Relaxed structures from a DFT study of interstitial H near the interface of nitrided SiO2 on the polar faces of 4H-SiC

They can include metastable forms and reference structures, such as a clean host or a free molecule. Learned potentials proposed many of the starting structures, and made any amorphous part.

A periodic cell (C83H4N13O62Si122, charge -1), relaxed in r2SCAN:
284
Lattice="11.0972 0 0 -0.4268 11.089 0 -0.4669 -0.38 26.8402" pbc="T T T"
C 7.994 0.71 0.544
C 2.034 2.068 0.715
C 3.292 7.297 0.7
C 0.213 7.956 0.691
C 10.136 2.948 0.799
C 6.348 6.523 0.758
N 5.011 1.386 0.925
C 1.221 5.066 0.866
N 8.382 8.793 0.889
N 5.412 9.574 0.867
N 2.455 10.257 0.943
N 10.55 10.979 0.899
N 7.101 3.616 0.972
N 4.199 4.293 0.974
N 9.256 5.832 1.007
Si 9.736 1.143 1.313
Si 5.034 7.86 1.286
Si 1.999 8.559 1.339
Si 10.052 9.297 1.304
Si 7.11 10.015 1.259
Si 1.583 0.333 1.366
Si 6.687 1.911 1.355
Si 3.764 2.597 1.369
Si 0.77 3.341 1.431
Si 8.783 4.144 1.437
Si 5.848 4.784 1.442
Si 2.95 5.522 1.432
Si 8.055 7.084 1.41
Si 4.145 10.766 1.366
Si -0.152 6.258 1.472
C 9.69 1.143 3.214
C 6.716 1.864 3.244
C 5 7.78 3.198
C 1.998 8.505 3.232
C 10.132 9.247 3.214
C 7.136 10.037 3.185
C 4.147 10.742 3.25
C 1.584 0.387 3.252
C 3.718 2.599 3.262
C 0.752 3.341 3.295
C 8.838 4.096 3.3
C 5.861 4.835 3.305
C 2.888 5.57 3.296
C -0.113 6.294 3.319
C 7.987 7.064 3.281
Si 6.283 0.147 3.881
Si 3.293 0.877 3.899
Si 0.306 1.613 3.894
Si 8.414 2.361 3.895
Si 5.431 3.096 3.906
Si 2.459 3.836 3.922
Si 10.554 4.568 3.93
Si 7.563 5.335 3.929
Si 4.588 6.07 3.911
Si 1.597 6.793 3.914
Si 9.697 7.545 3.913
Si 6.705 8.305 3.864
Si 3.717 9.013 3.867
Si 0.729 9.748 3.881
Si 8.843 10.497 3.852
C 6.282 0.144 5.776
C 3.296 0.88 5.79
C 0.307 1.616 5.782
C 8.418 2.358 5.784
C 5.434 3.099 5.792
C 2.452 3.84 5.802
C 10.555 4.575 5.805
C 7.564 5.33 5.805
C 4.582 6.07 5.794
C 1.594 6.797 5.799
C 9.696 7.544 5.794
C 6.7 8.29 5.768
C 3.719 9.011 5.768
C 0.735 9.747 5.776
C 8.842 10.492 5.754
Si 1.588 0.382 6.413
Si 9.696 1.122 6.406
Si 6.712 1.864 6.418
Si 3.729 2.606 6.426
Si 0.741 3.343 6.424
Si 8.841 4.089 6.418
Si 5.855 4.831 6.425
Si 2.878 5.569 6.428
Si -0.119 6.309 6.422
Si 7.984 7.058 6.42
Si 4.999 7.79 6.42
Si 2.017 8.521 6.422
Si 10.123 9.268 6.412
Si 7.135 10.007 6.409
Si 4.148 10.735 6.414
C 1.592 0.38 8.293
C 9.699 1.121 8.283
C 6.712 1.865 8.298
C 3.73 2.608 8.304
C 0.74 3.346 8.299
C 8.835 4.092 8.286
C 5.848 4.83 8.303
C 2.876 5.566 8.304
C -0.122 6.315 8.294
C 7.984 7.055 8.303
C 4.996 7.783 8.308
C 2.018 8.52 8.309
C 10.123 9.274 8.295
C 7.135 10.005 8.298
C 4.149 10.732 8.303
Si -0.111 -0.095 8.944
Si 7.997 0.64 8.943
Si 5.004 1.37 8.941
Si 2.026 2.099 8.931
Si 10.111 2.852 8.904
Si 7.127 3.597 8.931
Si 1.165 5.09 8.927
Si 9.27 5.817 8.933
Si 6.277 6.552 8.945
Si 0.302 8.041 8.942
Si 8.42 8.781 8.939
Si 5.429 9.5 8.946
Si 4.146 4.334 8.96
Si 3.291 7.281 8.965
Si 2.44 10.242 8.955
C -0.101 -0.084 10.841
C 8.005 0.645 10.838
C 5.003 1.363 10.827
C 2.027 2.096 10.802
C 10.102 2.857 10.759
C 7.123 3.601 10.801
C 1.16 5.103 10.794
C 9.266 5.821 10.813
C 6.278 6.549 10.835
C 0.291 8.049 10.82
C 8.423 8.789 10.828
C 5.429 9.484 10.841
C 4.145 4.332 10.861
C 3.283 7.266 10.872
C 2.441 10.231 10.855
Si 0.715 3.363 11.329
Si 6.709 1.883 11.441
Si 8.846 4.089 11.432
Si 7.994 7.057 11.438
Si 1.605 0.39 11.508
Si 9.73 1.162 11.468
Si 3.717 2.598 11.469
Si 5.864 4.824 11.477
Si 2.84 5.532 11.527
Si -0.128 6.313 11.474
Si 4.992 7.751 11.497
Si 1.987 8.497 11.486
Si 10.13 9.292 11.473
Si 7.134 10.008 11.458
Si 4.156 10.722 11.458
C 0.696 3.375 13.091
C 6.707 1.886 13.31
C 8.824 4.085 13.279
C -0.145 6.355 13.334
C 7.995 7.073 13.302
C 7.13 10.015 13.342
C 4.169 10.691 13.342
C 9.759 1.186 13.371
C 3.727 2.586 13.351
C 5.885 4.838 13.392
C 4.978 7.72 13.416
C 1.978 8.47 13.37
C 10.118 9.335 13.385
C 1.631 0.383 13.453
C 2.823 5.477 13.478
Si 6.281 0.162 13.941
Si 8.435 2.4 13.923
Si 7.64 5.34 13.913
Si 9.689 7.602 13.933
Si 3.69 8.969 13.926
Si 8.823 10.572 13.948
Si 3.372 0.86 13.982
Si 0.44 1.79 13.993
Si 5.439 3.122 13.978
Si 2.271 3.66 13.998
Si 10.57 4.558 13.999
Si 6.707 8.272 13.972
Si 4.545 5.965 14.065
Si 1.528 6.707 14.082
Si 0.737 9.734 14.057
C 1.387 2.654 15.482
O 7.935 5.452 15.536
H 6.721 8.274 15.454
O 3.714 0.896 15.607
O 8.404 2.218 15.568
O 3.491 8.907 15.552
O 8.582 10.747 15.59
N 6.343 0.41 15.691
N 5.38 3.1 15.748
O 4.574 5.692 15.713
N 9.561 7.733 15.664
N 0.752 9.434 15.817
N 1.59 6.781 15.876
H 0.713 3.308 16.027
Si 7.959 0.775 16.185
H 1.95 2.05 16.184
Si 5.093 1.453 16.283
Si 2.131 8.416 16.294
Si 8.99 6.295 16.434
Si 5.025 4.493 16.73
Si -0.604 8.77 16.693
O 10.296 5.454 16.968
Si 0.593 6.263 17.225
O 6.128 5.157 17.735
O 8.16 6.852 17.692
O 7.944 0.889 17.771
O 3.927 3.93 17.832
O 0.073 7.73 17.756
O 2.625 8.409 17.822
O 9.762 9.696 17.814
O 4.918 1.512 17.904
Si 6.866 6.371 18.502
O 1.214 5.69 18.642
Si 4.006 2.586 18.739
O 5.911 7.67 18.703
O 0.268 0.666 18.828
O 2.52 1.991 18.953
Si 10.009 10.471 19.203
Si 7.632 0.392 19.262
Si 2.474 8.865 19.346
O 2.059 10.428 19.334
O 6.035 10.35 19.309
Si 1.718 0.746 19.55
Si 5.529 8.854 19.736
O 9.002 -0.25 19.79
O 7.466 5.849 19.908
Si 0.71 6.4 20.039
O 3.943 8.826 20.014
O 7.418 1.736 20.137
O 10.167 6.242 20.135
O 1.453 7.863 20.124
O 4.623 2.795 20.215
O -0.377 9.815 20.552
Si 8.82 5.54 20.733
O 8.929 3.908 20.846
O 6.23 8.468 21.137
O 1.432 0.864 21.158
Si 7.924 2.724 21.326
O 1.211 5.665 21.403
Si 5.132 2.621 21.732
Si 0.212 10.68 21.814
O 6.55 3.397 21.89
O 5.448 1.082 22.156
O 8.574 6.134 22.211
O 7.596 10.444 22.16
O 8.655 1.857 22.492
Si 6.611 9.219 22.496
O 10.53 0.063 22.76
O 3.993 3.129 22.75
O 1.259 9.915 22.794
Si 8.976 0.348 22.993
Si 1.304 5.792 23.002
O 5.318 9.816 23.256
O 7.348 8.172 23.439
Si 5.286 0.246 23.532
Si 7.735 6.617 23.48
O 2.358 6.93 23.45
O 1.839 4.382 23.558
O 6.399 5.718 23.663
O -0.089 6.138 23.737
O 3.723 0.234 23.86
Si 3.195 3.669 24.037
Si 2.037 10.368 24.148
O 8.631 0.029 24.563
O 4.597 7.33 24.704
O 6.145 0.876 24.777
O 4.209 4.689 24.78
Si 5.305 5.872 24.831
O 8.64 6.542 24.8
Si 2.999 7.536 24.794
O 2.578 9.072 24.925
O 1.51 0.142 25.119
O 2.659 2.539 25.066
Si 10.129 6.061 25.094
O -0.045 2.172 25.208
O 8.275 2.378 25.348
Si 7.608 0.875 25.511
O 9.985 4.478 25.459
Si 1.431 1.662 25.681
Si 9.74 2.92 25.823
O 2.529 6.715 26.121
O -0.288 7.156 26.119
O 6.14 5.869 26.208
H 0.8 4.692 26.616

A periodic cell (C83H4N13O62Si122, charge +1), relaxed in r2SCAN:
284
Lattice="11.0972 0 0 -0.4268 11.089 0 -0.4669 -0.38 26.8402" pbc="T T T"
C 7.986 0.7 0.544
C 2.025 2.058 0.716
C 3.284 7.288 0.697
C 0.206 7.946 0.692
C 10.128 2.938 0.8
C 6.341 6.514 0.758
N 5.003 1.377 0.928
C 1.213 5.056 0.87
N 8.374 8.784 0.893
N 5.404 9.566 0.871
N 2.446 10.248 0.946
N 10.542 10.969 0.904
N 7.094 3.607 0.978
N 4.192 4.284 0.979
N 9.249 5.822 1.013
Si 9.727 1.134 1.308
Si 6.68 1.901 1.349
Si 5.026 7.851 1.278
Si 1.991 8.55 1.334
Si 10.045 9.287 1.299
Si 7.103 10.007 1.252
Si 1.574 0.324 1.361
Si 3.755 2.588 1.363
Si 0.762 3.33 1.428
Si 8.776 4.134 1.432
Si 5.841 4.776 1.438
Si 2.942 5.514 1.428
Si 8.049 7.074 1.406
Si 4.136 10.757 1.36
Si -0.16 6.247 1.469
C 9.682 1.133 3.219
C 6.707 1.855 3.246
C 4.991 7.77 3.2
C 1.988 8.496 3.236
C 10.124 9.238 3.219
C 7.128 10.027 3.187
C 1.575 0.379 3.256
C 3.708 2.591 3.264
C 0.743 3.332 3.3
C 8.831 4.086 3.304
C 5.853 4.827 3.309
C 2.878 5.562 3.3
C -0.121 6.284 3.325
C 7.98 7.054 3.285
C 4.138 10.732 3.251
Si 8.836 10.487 3.847
Si 6.273 0.137 3.872
Si 3.283 0.869 3.891
Si 0.297 1.604 3.889
Si 8.406 2.351 3.889
Si 5.42 3.087 3.898
Si 2.449 3.827 3.917
Si 10.546 4.559 3.927
Si 7.556 5.324 3.923
Si 4.578 6.061 3.905
Si 1.588 6.785 3.91
Si 9.69 7.535 3.909
Si 6.697 8.295 3.854
Si 3.707 9.004 3.859
Si 0.72 9.741 3.876
C 6.271 0.134 5.776
C 3.285 0.873 5.792
C 0.298 1.609 5.791
C 8.41 2.349 5.788
C 5.421 3.09 5.793
C 2.441 3.833 5.809
C 10.548 4.566 5.815
C 7.558 5.318 5.81
C 4.57 6.06 5.799
C 1.584 6.79 5.807
C 9.691 7.532 5.803
C 6.693 8.278 5.766
C 3.707 9.001 5.77
C 0.725 9.742 5.783
C 8.835 10.482 5.762
Si 1.58 0.378 6.407
Si 9.688 1.115 6.4
Si 6.7 1.856 6.399
Si 3.715 2.597 6.418
Si 0.733 3.334 6.42
Si 8.835 4.077 6.414
Si 5.846 4.822 6.41
Si 2.865 5.561 6.424
Si -0.125 6.298 6.421
Si 7.977 7.047 6.409
Si 4.991 7.782 6.405
Si 2.004 8.515 6.415
Si 10.116 9.257 6.407
Si 7.125 9.995 6.392
Si 4.137 10.725 6.4
C 1.583 0.381 8.306
C 9.691 1.115 8.297
C 6.697 1.859 8.287
C 3.713 2.6 8.314
C 0.734 3.337 8.316
C 8.834 4.079 8.303
C 5.843 4.822 8.299
C 2.86 5.559 8.32
C -0.126 6.297 8.316
C 7.978 7.044 8.307
C 4.989 7.777 8.3
C 2 8.516 8.32
C 10.118 9.257 8.306
C 7.123 9.991 8.289
C 4.133 10.723 8.301
Si -0.118 -0.111 8.929
Si 7.974 0.626 8.907
Si 4.993 1.359 8.918
Si 2.01 2.099 8.94
Si 10.117 2.845 8.912
Si 7.119 3.587 8.91
Si 4.143 4.329 8.94
Si 1.153 5.068 8.944
Si 9.262 5.809 8.928
Si 6.268 6.548 8.928
Si 3.285 7.286 8.943
Si 0.29 8.019 8.948
Si 8.408 8.773 8.926
Si 5.415 9.495 8.928
Si 2.426 10.238 8.947
C -0.112 -0.105 10.836
C 7.968 0.628 10.796
C 4.991 1.355 10.807
C 10.118 2.845 10.808
C 7.117 3.59 10.797
C 4.149 4.334 10.845
C 9.262 5.807 10.831
C 6.271 6.55 10.829
C 3.279 7.286 10.845
C 8.41 8.783 10.826
C 5.407 9.487 10.833
C 2.012 2.099 10.857
C 1.154 5.066 10.861
C 0.277 8.014 10.866
C 2.417 10.232 10.869
Si 9.676 1.113 11.389
Si 6.693 1.867 11.413
Si 3.74 2.597 11.438
Si 0.723 3.332 11.42
Si 8.821 4.072 11.392
Si 7.981 7.057 11.427
Si 7.108 9.998 11.435
Si 1.582 0.38 11.504
Si 5.864 4.828 11.457
Si 2.871 5.569 11.474
Si -0.137 6.285 11.494
Si 4.986 7.761 11.478
Si 1.983 8.495 11.484
Si 10.111 9.275 11.47
Si 4.137 10.726 11.452
C 9.661 1.121 13.254
C 6.699 1.873 13.283
C 3.79 2.594 13.309
C 0.846 3.355 13.331
C 8.817 4.054 13.27
C 7.991 7.073 13.297
C 7.093 10.008 13.326
C 4.126 10.718 13.346
C 5.908 4.844 13.375
C 2.895 5.576 13.373
C 4.981 7.75 13.404
C 1.966 8.474 13.372
C 10.107 9.314 13.386
C 1.588 0.39 13.522
C -0.149 6.27 13.468
Si 6.249 0.163 13.939
Si 0.22 1.615 13.867
Si 8.395 2.349 13.897
Si 2.572 3.838 13.915
Si 10.488 4.498 13.875
Si 7.636 5.353 13.904
Si 3.683 8.99 13.93
Si 8.771 10.525 13.929
Si 3.348 0.905 14.005
Si 5.482 3.127 13.975
Si 4.597 6.01 14.044
Si 9.654 7.607 13.972
Si 6.694 8.279 13.969
Si 1.586 6.728 14.091
Si 0.718 9.709 14.086
C 0.078 3.129 14.893
H 2.585 3.814 15.392
H 6.711 8.271 15.45
O 8.382 2.19 15.531
O 8.007 5.431 15.508
O 3.64 1.01 15.624
O 3.491 8.954 15.553
O 8.555 10.749 15.561
N 6.298 0.416 15.679
N 5.408 3.119 15.732
H 0.79 3.328 15.684
O 4.596 5.71 15.679
N 9.501 7.781 15.679
N 0.74 9.414 15.826
N 1.658 6.787 15.864
Si 7.92 0.761 16.186
Si 5.07 1.488 16.291
Si 2.149 8.436 16.305
Si 9.016 6.306 16.431
Si 5.034 4.512 16.721
O 10.406 5.436 16.661
Si -0.622 8.775 16.715
Si 0.638 6.258 17.193
O 6.151 5.179 17.696
O 0.033 7.677 17.725
O 7.923 0.882 17.76
O 3.937 3.944 17.814
O 8.262 6.733 17.759
O 2.599 8.415 17.828
O 9.759 9.693 17.831
O 4.928 1.538 17.903
Si 6.898 6.346 18.529
O 1.175 5.656 18.616
O 5.995 7.684 18.67
O 0.313 0.644 18.801
Si 4.012 2.607 18.752
O 2.533 1.991 18.944
Si 10.026 10.484 19.218
Si 7.631 0.401 19.274
O 6.048 10.345 19.309
Si 2.489 8.854 19.37
O 2.105 10.424 19.372
Si 1.746 0.742 19.561
Si 5.565 8.839 19.731
O 9.022 -0.207 19.782
O 7.444 5.811 19.94
Si 0.693 6.376 20.041
O 3.975 8.764 19.982
O 7.41 1.75 20.128
O 10.152 6.217 20.116
O 1.444 7.838 20.093
O 4.63 2.827 20.216
O -0.365 9.818 20.553
Si 8.815 5.521 20.76
O 8.936 3.894 20.864
O 6.258 8.447 21.128
O 1.429 0.872 21.157
Si 7.92 2.716 21.341
O 1.202 5.652 21.399
Si 5.13 2.628 21.742
Si 0.22 10.684 21.824
O 6.55 3.396 21.9
O 5.44 1.083 22.143
O 7.612 10.424 22.148
O 8.579 6.141 22.222
O 8.646 1.838 22.495
Si 6.618 9.207 22.494
O 10.535 0.061 22.763
O 3.985 3.128 22.75
O 1.27 9.912 22.788
Si 8.977 0.331 22.996
Si 1.299 5.781 23.006
O 5.313 9.812 23.223
O 2.355 6.92 23.445
Si 5.283 0.239 23.518
Si 7.731 6.612 23.495
O 7.339 8.166 23.452
O 1.831 4.371 23.557
O 6.398 5.708 23.666
O -0.095 6.13 23.735
O 3.723 0.228 23.859
Si 3.188 3.662 24.042
Si 2.041 10.36 24.151
O 8.629 0.011 24.563
O 4.593 7.32 24.709
O 6.144 0.862 24.765
O 4.202 4.681 24.785
Si 5.3 5.862 24.832
O 8.636 6.535 24.812
Si 2.995 7.526 24.792
O 2.576 9.062 24.927
O 1.509 0.131 25.12
O 2.655 2.532 25.072
Si 10.126 6.051 25.095
O -0.052 2.159 25.209
O 8.27 2.366 25.348
Si 7.603 0.862 25.503
O 9.982 4.469 25.464
Si 1.426 1.652 25.677
Si 9.734 2.91 25.818
O 2.521 6.705 26.122
O -0.29 7.143 26.124
O 6.137 5.857 26.211
H 0.789 4.682 26.62

A periodic cell (C83H4N13O62Si122, net moment 1 μB), relaxed in r2SCAN:
284
Lattice="11.0972 0 0 -0.4268 11.089 0 -0.4669 -0.38 26.8402" pbc="T T T"
C 7.991 0.702 0.545
C 2.033 2.058 0.714
C 3.291 7.286 0.694
C 0.213 7.945 0.686
C 10.136 2.938 0.799
C 6.346 6.512 0.754
N 5.011 1.375 0.926
C 1.221 5.055 0.865
N 8.381 8.783 0.888
N 5.412 9.563 0.867
N 2.455 10.247 0.942
N 10.549 10.968 0.899
N 7.101 3.605 0.975
N 4.2 4.282 0.974
N 9.256 5.82 1.007
Si 9.735 1.133 1.309
Si 5.033 7.849 1.28
Si 1.999 8.548 1.333
Si 10.052 9.285 1.298
Si 7.11 10.005 1.254
Si 1.582 0.322 1.36
Si 6.686 1.9 1.354
Si 3.763 2.586 1.364
Si 0.77 3.33 1.428
Si 8.783 4.132 1.434
Si 5.848 4.774 1.438
Si 2.95 5.512 1.427
Si 8.055 7.072 1.404
Si 4.145 10.755 1.362
Si -0.152 6.246 1.467
C 9.69 1.131 3.215
C 6.716 1.854 3.245
C 5 7.767 3.198
C 1.998 8.493 3.23
C 10.132 9.234 3.212
C 7.136 10.025 3.185
C 4.148 10.73 3.249
C 1.584 0.376 3.25
C 3.718 2.588 3.261
C 0.752 3.33 3.295
C 8.838 4.084 3.302
C 5.862 4.824 3.306
C 2.889 5.559 3.296
C -0.112 6.282 3.318
C 7.988 7.051 3.28
Si 8.845 10.484 3.846
Si 6.283 0.136 3.877
Si 3.293 0.866 3.892
Si 0.306 1.601 3.888
Si 8.414 2.349 3.892
Si 5.431 3.085 3.902
Si 2.459 3.825 3.917
Si 10.554 4.556 3.927
Si 7.564 5.323 3.925
Si 4.588 6.057 3.908
Si 1.597 6.781 3.909
Si 9.698 7.532 3.907
Si 6.707 8.292 3.858
Si 3.718 9.002 3.861
Si 0.729 9.736 3.873
C 6.285 0.134 5.778
C 3.297 0.869 5.787
C 0.307 1.603 5.781
C 8.419 2.347 5.787
C 5.436 3.088 5.792
C 2.452 3.828 5.803
C 10.557 4.562 5.808
C 7.566 5.316 5.807
C 4.584 6.055 5.798
C 1.595 6.784 5.8
C 9.699 7.528 5.796
C 6.704 8.275 5.766
C 3.72 8.999 5.768
C 0.735 9.734 5.772
C 8.845 10.477 5.754
Si 1.59 0.369 6.401
Si 9.697 1.109 6.399
Si 6.712 1.856 6.414
Si 3.731 2.594 6.417
Si 0.742 3.329 6.418
Si 8.843 4.076 6.415
Si 5.86 4.817 6.423
Si 2.878 5.555 6.424
Si -0.116 6.294 6.42
Si 7.988 7.043 6.417
Si 5.003 7.778 6.411
Si 2.016 8.508 6.413
Si 10.126 9.252 6.405
Si 7.136 9.992 6.398
Si 4.151 10.725 6.405
C 1.595 0.367 8.285
C 9.698 1.106 8.283
C 6.711 1.861 8.305
C 3.733 2.598 8.3
C 0.743 3.329 8.302
C 8.843 4.08 8.293
C 5.859 4.814 8.313
C 2.877 5.551 8.31
C -0.117 6.294 8.304
C 7.991 7.038 8.31
C 5.002 7.771 8.301
C 2.015 8.507 8.307
C 10.128 9.253 8.296
C 7.135 9.987 8.29
C 4.151 10.725 8.301
Si -0.108 -0.114 8.925
Si 7.987 0.622 8.921
Si 5.003 1.365 8.939
Si 2.033 2.084 8.915
Si 10.114 2.837 8.898
Si 7.145 3.589 8.943
Si 1.167 5.067 8.931
Si 9.276 5.799 8.94
Si 6.281 6.542 8.941
Si 3.297 7.276 8.945
Si 0.304 8.017 8.942
Si 8.421 8.766 8.931
Si 5.428 9.49 8.935
Si 2.443 10.229 8.939
Si 4.156 4.321 8.952
C -0.101 -0.108 10.822
C 7.979 0.623 10.809
C 4.998 1.369 10.837
C 2.042 2.073 10.793
C 10.109 2.831 10.765
C 7.159 3.596 10.844
C 1.165 5.061 10.82
C 9.282 5.799 10.842
C 6.285 6.542 10.838
C 3.29 7.271 10.842
C 0.295 8.015 10.845
C 8.422 8.774 10.825
C 5.42 9.48 10.834
C 2.443 10.218 10.839
C 4.163 4.326 10.857
Si 0.734 3.297 11.321
Si 9.693 1.116 11.409
Si 6.709 1.87 11.442
Si 7.998 7.046 11.439
Si 7.121 9.991 11.443
Si 1.609 0.365 11.478
Si 3.715 2.606 11.479
Si 8.886 4.069 11.473
Si 5.88 4.821 11.483
Si 2.868 5.55 11.48
Si -0.113 6.286 11.491
Si 4.994 7.75 11.484
Si 2 8.491 11.472
Si 10.127 9.274 11.462
Si 4.15 10.724 11.453
C 0.729 3.237 13.114
C 9.68 1.114 13.273
C 6.703 1.887 13.311
C 8.007 7.06 13.303
C 7.099 9.995 13.329
C 4.145 10.72 13.342
C 1.622 0.353 13.419
C 3.707 2.629 13.396
C 8.936 4.066 13.416
C 5.921 4.835 13.398
C 2.861 5.542 13.379
C -0.113 6.294 13.418
C 4.978 7.728 13.408
C 1.989 8.479 13.355
C 10.119 9.31 13.368
Si 6.261 0.161 13.941
Si 0.292 1.594 13.892
Si 8.43 2.35 13.926
Si 2.295 3.83 13.938
Si 7.67 5.341 13.947
Si 3.695 8.991 13.922
Si 8.784 10.524 13.926
Si 3.334 0.889 13.995
Si 5.448 3.13 13.999
Si -0.33 4.488 13.984
Si 4.569 5.975 14.043
Si 9.684 7.597 13.953
Si 6.7 8.261 13.968
Si 0.737 9.72 14.042
Si 1.59 6.747 14.075
C 1.042 4.135 15.348
H 0.24 1.666 15.371
H 6.708 8.261 15.449
O 3.501 8.966 15.545
O 3.632 0.97 15.624
O 8.415 2.17 15.563
O 7.924 5.506 15.564
O 8.543 10.718 15.563
N 6.299 0.409 15.687
O 4.542 5.675 15.684
N 9.507 7.822 15.664
N 5.391 3.104 15.762
N 0.752 9.467 15.798
N 1.632 6.848 15.852
Si 7.927 0.739 16.189
Si 5.053 1.463 16.292
Si 2.145 8.478 16.294
H 0.978 3.786 16.375
Si 8.941 6.401 16.455
Si 5.013 4.503 16.732
Si -0.604 8.822 16.686
O 10.288 5.519 16.774
Si 0.601 6.285 17.162
O 6.114 5.197 17.711
O 8.147 6.896 17.744
O 0.057 7.735 17.709
O 7.915 0.852 17.769
O 3.919 3.936 17.831
O 2.618 8.46 17.819
O 9.791 9.744 17.815
O 4.887 1.511 17.908
Si 6.835 6.389 18.529
O 1.157 5.686 18.591
O 5.871 7.677 18.725
Si 3.988 2.592 18.75
O 0.231 0.718 18.873
O 2.494 2.019 18.962
Si 9.998 10.497 19.226
Si 7.606 0.378 19.274
O 5.994 10.354 19.326
O 2.021 10.451 19.332
Si 2.442 8.89 19.353
Si 1.694 0.777 19.574
Si 5.489 8.861 19.765
O 8.544 10.805 19.788
O 7.434 5.833 19.917
Si 0.675 6.397 20.01
O 3.902 8.837 20.035
O 7.415 1.734 20.128
O 10.134 6.231 20.099
O 1.41 7.864 20.08
O 4.62 2.793 20.215
O -0.383 9.835 20.563
Si 8.799 5.532 20.734
O 8.918 3.903 20.842
O 1.431 0.879 21.184
O 6.198 8.468 21.156
Si 7.917 2.716 21.327
O 1.187 5.676 21.376
Si 5.127 2.612 21.736
Si 0.21 10.69 21.833
O 6.543 3.389 21.889
O 5.445 1.072 22.157
O 8.568 6.138 22.206
O 7.593 10.432 22.164
O 8.649 1.847 22.489
Si 6.603 9.215 22.514
O 3.986 3.116 22.748
O 10.525 0.062 22.776
O 1.259 9.911 22.796
Si 8.967 0.341 22.999
Si 1.294 5.79 22.981
O 5.318 9.818 23.281
O 2.351 6.924 23.438
O 7.342 8.163 23.447
Si 5.281 0.247 23.541
O 1.834 4.376 23.522
Si 7.731 6.609 23.484
O 6.396 5.706 23.66
O -0.095 6.13 23.725
O 3.717 0.233 23.866
Si 3.182 3.665 24.027
Si 2.037 10.36 24.153
O 8.617 0.023 24.567
O 4.592 7.319 24.695
O 6.135 0.887 24.784
O 4.195 4.684 24.771
Si 5.298 5.861 24.825
O 8.638 6.527 24.799
Si 2.994 7.525 24.785
O 2.576 9.061 24.924
O 1.508 0.132 25.124
O 2.642 2.542 25.061
Si 10.131 6.051 25.087
O -0.054 2.156 25.207
O 8.27 2.376 25.35
Si 7.599 0.875 25.513
O 9.992 4.469 25.459
Si 1.425 1.654 25.677
Si 9.738 2.913 25.821
O 2.528 6.704 26.116
O -0.287 7.145 26.115
O 6.132 5.856 26.204
H 0.799 4.681 26.615
